Relaxed structures from a DFT study of Cp adsorbed on Mo(110)

They can include metastable forms and reference structures, such as a clean host or a free molecule. Learned potentials proposed many of the starting structures, and made any amorphous part.

A slab (C5H5Mo64), relaxed in rev-vdW-DF2 with the first 32 atoms held:
74
Lattice="10.9074 0 0 -3.6358 10.2836 0 0 0 22.5" pbc="T T F"
Mo 0 0 6
Mo 2.727 0 6
Mo 5.454 0 6
Mo 8.181 0 6
Mo -0.909 2.571 6
Mo 1.818 2.571 6
Mo 4.545 2.571 6
Mo 7.272 2.571 6
Mo -1.818 5.142 6
Mo 0.909 5.142 6
Mo 3.636 5.142 6
Mo 6.363 5.142 6
Mo -2.727 7.713 6
Mo 0 7.713 6
Mo 2.727 7.713 6
Mo 5.454 7.713 6
Mo 0.909 1.285 8.226
Mo 3.636 1.285 8.226
Mo 6.363 1.285 8.226
Mo 9.089 1.285 8.226
Mo 0 3.856 8.226
Mo 2.727 3.856 8.226
Mo 5.454 3.856 8.226
Mo 8.181 3.856 8.226
Mo -0.909 6.427 8.226
Mo 1.818 6.427 8.226
Mo 4.545 6.427 8.226
Mo 7.272 6.427 8.226
Mo -1.818 8.998 8.226
Mo 0.909 8.998 8.226
Mo 3.636 8.998 8.226
Mo 6.363 8.998 8.226
Mo 1.816 2.572 10.444
Mo 5.456 7.711 10.444
Mo 1.801 10.26 10.432
Mo 2.719 0.004 10.468
Mo 10.89 0.014 10.473
Mo 4.54 2.564 10.458
Mo 7.263 2.558 10.453
Mo 9.986 2.581 10.475
Mo 0.919 5.139 10.469
Mo 3.655 5.129 10.473
Mo 6.377 5.133 10.476
Mo -1.809 5.154 10.45
Mo -0.002 7.71 10.466
Mo 2.734 7.707 10.468
Mo 8.175 7.721 10.469
Mo 4.541 10.276 10.457
Mo 0.911 1.296 12.597
Mo 3.599 1.3 12.582
Mo 6.369 1.294 12.599
Mo 2.75 3.847 12.607
Mo 0.061 3.87 12.576
Mo 1.809 6.439 12.611
Mo 4.555 6.432 12.597
Mo -0.892 6.45 12.593
Mo 7.265 6.488 12.576
Mo -1.803 8.993 12.611
Mo 0.912 9.002 12.589
Mo 3.661 8.968 12.582
Mo 6.346 9.017 12.606
Mo 9.058 1.279 12.706
Mo 5.46 3.826 12.706
Mo 8.214 3.902 12.694
C 7.477 1.554 14.64
C 6.25 2.424 14.64
C 8.637 2.472 14.749
C 6.732 3.822 14.748
C 8.164 3.823 14.935
H 7.464 0.638 15.236
H 5.391 2.108 15.239
H 9.602 2.159 15.159
H 6.119 4.63 15.158
H 8.729 4.619 15.416

A slab (C5H5Mo64), relaxed in rev-vdW-DF2 with the first 32 atoms held:
74
Lattice="10.9074 0 0 -3.6358 10.2836 0 0 0 22.5" pbc="T T F"
Mo 0 0 6
Mo 2.727 0 6
Mo 5.454 0 6
Mo 8.181 0 6
Mo -0.909 2.571 6
Mo 1.818 2.571 6
Mo 4.545 2.571 6
Mo 7.272 2.571 6
Mo -1.818 5.142 6
Mo 0.909 5.142 6
Mo 3.636 5.142 6
Mo 6.363 5.142 6
Mo -2.727 7.713 6
Mo 0 7.713 6
Mo 2.727 7.713 6
Mo 5.454 7.713 6
Mo 0.909 1.285 8.226
Mo 3.636 1.285 8.226
Mo 6.363 1.285 8.226
Mo 9.089 1.285 8.226
Mo 0 3.856 8.226
Mo 2.727 3.856 8.226
Mo 5.454 3.856 8.226
Mo 8.181 3.856 8.226
Mo -0.909 6.427 8.226
Mo 1.818 6.427 8.226
Mo 4.545 6.427 8.226
Mo 7.272 6.427 8.226
Mo -1.818 8.998 8.226
Mo 0.909 8.998 8.226
Mo 3.636 8.998 8.226
Mo 6.363 8.998 8.226
Mo 2.742 0.014 10.44
Mo 6.345 5.129 10.447
Mo 9.072 5.129 10.445
Mo -0.905 2.565 10.45
Mo 1.813 2.576 10.456
Mo 4.547 2.573 10.468
Mo 7.274 2.562 10.473
Mo 3.632 5.146 10.46
Mo 0.889 5.153 10.477
Mo -0.002 7.722 10.474
Mo 2.727 7.713 10.461
Mo 5.459 7.708 10.466
Mo 8.182 7.684 10.459
Mo -3.629 10.272 10.465
Mo 1.827 10.277 10.474
Mo 4.551 10.277 10.465
Mo 0.897 1.322 12.598
Mo 3.639 1.319 12.576
Mo 6.357 1.275 12.608
Mo 9.104 1.261 12.606
Mo 0.004 3.837 12.608
Mo 8.202 3.814 12.573
Mo 2.74 3.86 12.605
Mo 5.466 3.875 12.598
Mo 1.844 6.412 12.603
Mo 4.554 6.43 12.6
Mo 7.301 6.46 12.638
Mo 0.93 8.972 12.628
Mo 3.655 8.988 12.609
Mo 6.35 8.991 12.634
Mo -1.782 9.063 12.63
Mo -0.911 6.371 12.753
C 8.448 6.663 14.646
C 7.816 8.044 14.55
C -0.757 8.301 14.739
C -2.012 9.018 14.796
C -1.009 6.856 14.864
H 6.844 8.232 15.037
H 0.182 8.746 15.103
H 7.948 5.86 15.198
H -2.161 9.96 15.324
H -0.434 6.229 15.547

A slab (C5H5Mo64), relaxed in rev-vdW-DF2 with the first 32 atoms held:
74
Lattice="10.9074 0 0 -3.6358 10.2836 0 0 0 22.5" pbc="T T F"
Mo 0 0 6
Mo 2.727 0 6
Mo 5.454 0 6
Mo 8.181 0 6
Mo -0.909 2.571 6
Mo 1.818 2.571 6
Mo 4.545 2.571 6
Mo 7.272 2.571 6
Mo -1.818 5.142 6
Mo 0.909 5.142 6
Mo 3.636 5.142 6
Mo 6.363 5.142 6
Mo -2.727 7.713 6
Mo 0 7.713 6
Mo 2.727 7.713 6
Mo 5.454 7.713 6
Mo 0.909 1.285 8.226
Mo 3.636 1.285 8.226
Mo 6.363 1.285 8.226
Mo 9.089 1.285 8.226
Mo 0 3.856 8.226
Mo 2.727 3.856 8.226
Mo 5.454 3.856 8.226
Mo 8.181 3.856 8.226
Mo -0.909 6.427 8.226
Mo 1.818 6.427 8.226
Mo 4.545 6.427 8.226
Mo 7.272 6.427 8.226
Mo -1.818 8.998 8.226
Mo 0.909 8.998 8.226
Mo 3.636 8.998 8.226
Mo 6.363 8.998 8.226
Mo 0.002 -0.001 10.444
Mo 7.288 2.595 10.432
Mo 3.634 5.143 10.444
Mo 5.463 0.013 10.453
Mo 8.186 0.006 10.457
Mo -0.901 2.567 10.468
Mo 1.836 2.557 10.473
Mo 4.549 2.578 10.458
Mo -1.816 5.144 10.466
Mo 0.915 5.134 10.469
Mo 6.356 5.147 10.468
Mo -0.008 7.701 10.45
Mo 2.713 7.721 10.475
Mo 5.435 7.725 10.473
Mo 8.171 7.715 10.469
Mo -0.896 10.274 10.476
Mo 0.908 1.274 12.597
Mo 6.358 1.275 12.599
Mo 9.127 1.271 12.583
Mo 2.743 3.837 12.607
Mo -0.014 3.86 12.611
Mo 5.429 3.887 12.583
Mo 8.177 3.852 12.59
Mo -0.926 6.403 12.593
Mo 1.825 6.366 12.576
Mo 4.535 6.422 12.597
Mo 7.281 6.415 12.611
Mo -1.877 8.984 12.576
Mo 6.34 9.007 12.606
Mo 3.668 1.291 12.705
Mo 0.875 8.952 12.694
Mo 3.631 9.029 12.705
C 6.482 0.14 14.64
C 5.257 1.013 14.642
C 4.095 0.098 14.749
C 2.36 9.027 14.749
C 0.928 9.029 14.935
H 3.13 0.413 15.156
H 7.342 0.454 15.237
H 5.271 1.93 15.237
H 2.972 8.218 15.159
H 0.361 8.234 15.415

A slab (C5H5Mo64), relaxed in rev-vdW-DF2 with the first 32 atoms held:
74
Lattice="10.9074 0 0 -3.6358 10.2836 0 0 0 22.5" pbc="T T F"
Mo 0 0 6
Mo 2.727 0 6
Mo 5.454 0 6
Mo 8.181 0 6
Mo -0.909 2.571 6
Mo 1.818 2.571 6
Mo 4.545 2.571 6
Mo 7.272 2.571 6
Mo -1.818 5.142 6
Mo 0.909 5.142 6
Mo 3.636 5.142 6
Mo 6.363 5.142 6
Mo -2.727 7.713 6
Mo 0 7.713 6
Mo 2.727 7.713 6
Mo 5.454 7.713 6
Mo 0.909 1.285 8.226
Mo 3.636 1.285 8.226
Mo 6.363 1.285 8.226
Mo 9.089 1.285 8.226
Mo 0 3.856 8.226
Mo 2.727 3.856 8.226
Mo 5.454 3.856 8.226
Mo 8.181 3.856 8.226
Mo -0.909 6.427 8.226
Mo 1.818 6.427 8.226
Mo 4.545 6.427 8.226
Mo 7.272 6.427 8.226
Mo -1.818 8.998 8.226
Mo 0.909 8.998 8.226
Mo 3.636 8.998 8.226
Mo 6.363 8.998 8.226
Mo 4.564 2.598 10.425
Mo 8.161 7.686 10.424
Mo 0.004 -0.001 10.464
Mo 5.457 0.011 10.459
Mo 8.18 -0.001 10.453
Mo -0.886 2.554 10.486
Mo 1.82 2.568 10.465
Mo 7.285 2.564 10.476
Mo -1.808 5.132 10.476
Mo 0.909 5.142 10.454
Mo 6.363 5.141 10.463
Mo 3.629 5.15 10.465
Mo -0.008 7.707 10.462
Mo 2.701 7.73 10.482
Mo 5.443 7.716 10.464
Mo -0.901 10.28 10.466
Mo 3.642 1.313 12.569
Mo 6.403 1.274 12.598
Mo 9.125 1.263 12.608
Mo 0.032 3.83 12.609
Mo 2.706 3.892 12.587
Mo 5.459 3.861 12.579
Mo 8.168 3.865 12.613
Mo -0.884 6.395 12.601
Mo 1.807 6.43 12.61
Mo 4.554 6.419 12.603
Mo 7.266 6.417 12.579
Mo -1.849 8.976 12.566
Mo 3.627 9.005 12.609
Mo 6.321 9.003 12.586
Mo 0.97 1.241 12.759
Mo 0.904 9.009 12.799
C 2.639 0.958 14.644
C 4.05 0.468 14.714
C -0.956 8.854 14.729
C -1.865 10.031 14.651
C 0.417 9.307 14.928
H 4.824 1.091 15.169
H -1.3 7.92 15.183
H -2.785 10.014 15.242
H 2.371 1.828 15.251
H 1.12 8.806 15.596

A slab (C5H5Mo64), relaxed in rev-vdW-DF2 with the first 32 atoms held:
74
Lattice="10.9074 0 0 -3.6358 10.2836 0 0 0 22.5" pbc="T T F"
Mo 0 0 6
Mo 2.727 0 6
Mo 5.454 0 6
Mo 8.181 0 6
Mo -0.909 2.571 6
Mo 1.818 2.571 6
Mo 4.545 2.571 6
Mo 7.272 2.571 6
Mo -1.818 5.142 6
Mo 0.909 5.142 6
Mo 3.636 5.142 6
Mo 6.363 5.142 6
Mo -2.727 7.713 6
Mo 0 7.713 6
Mo 2.727 7.713 6
Mo 5.454 7.713 6
Mo 0.909 1.285 8.226
Mo 3.636 1.285 8.226
Mo 6.363 1.285 8.226
Mo 9.089 1.285 8.226
Mo 0 3.856 8.226
Mo 2.727 3.856 8.226
Mo 5.454 3.856 8.226
Mo 8.181 3.856 8.226
Mo -0.909 6.427 8.226
Mo 1.818 6.427 8.226
Mo 4.545 6.427 8.226
Mo 7.272 6.427 8.226
Mo -1.818 8.998 8.226
Mo 0.909 8.998 8.226
Mo 3.636 8.998 8.226
Mo 6.363 8.998 8.226
Mo 2.721 0.001 10.456
Mo 5.428 0.019 10.493
Mo 8.18 0.001 10.453
Mo 10.889 0.004 10.457
Mo -0.907 2.568 10.455
Mo 1.845 2.552 10.492
Mo 4.542 2.577 10.455
Mo 7.285 2.56 10.458
Mo -1.818 5.142 10.458
Mo 0.912 5.141 10.454
Mo 6.363 5.14 10.472
Mo 3.626 5.158 10.457
Mo -2.725 7.713 10.473
Mo 0.014 7.704 10.458
Mo 2.726 7.713 10.453
Mo 5.455 7.712 10.466
Mo 5.472 3.858 12.543
Mo -1.814 8.98 12.543
Mo 0.865 1.316 12.605
Mo 6.42 1.266 12.587
Mo 9.085 1.288 12.619
Mo -0.04 3.884 12.595
Mo 2.679 3.889 12.604
Mo 8.193 3.852 12.605
Mo -0.901 6.417 12.606
Mo 1.812 6.43 12.619
Mo 4.535 6.431 12.603
Mo 7.27 6.428 12.607
Mo 0.944 8.951 12.588
Mo 3.656 8.983 12.596
Mo 6.355 9.005 12.603
Mo 3.635 1.289 12.987
C 2.266 1.362 14.776
C 3.094 2.56 14.77
H 1.162 1.359 14.892
H 2.705 3.596 14.881
C 3.134 0.24 15.037
C 4.452 2.15 15.028
C 4.467 0.731 15.173
H 5.298 2.815 15.205
H -0.821 9.497 15.223
H 5.344 0.127 15.403
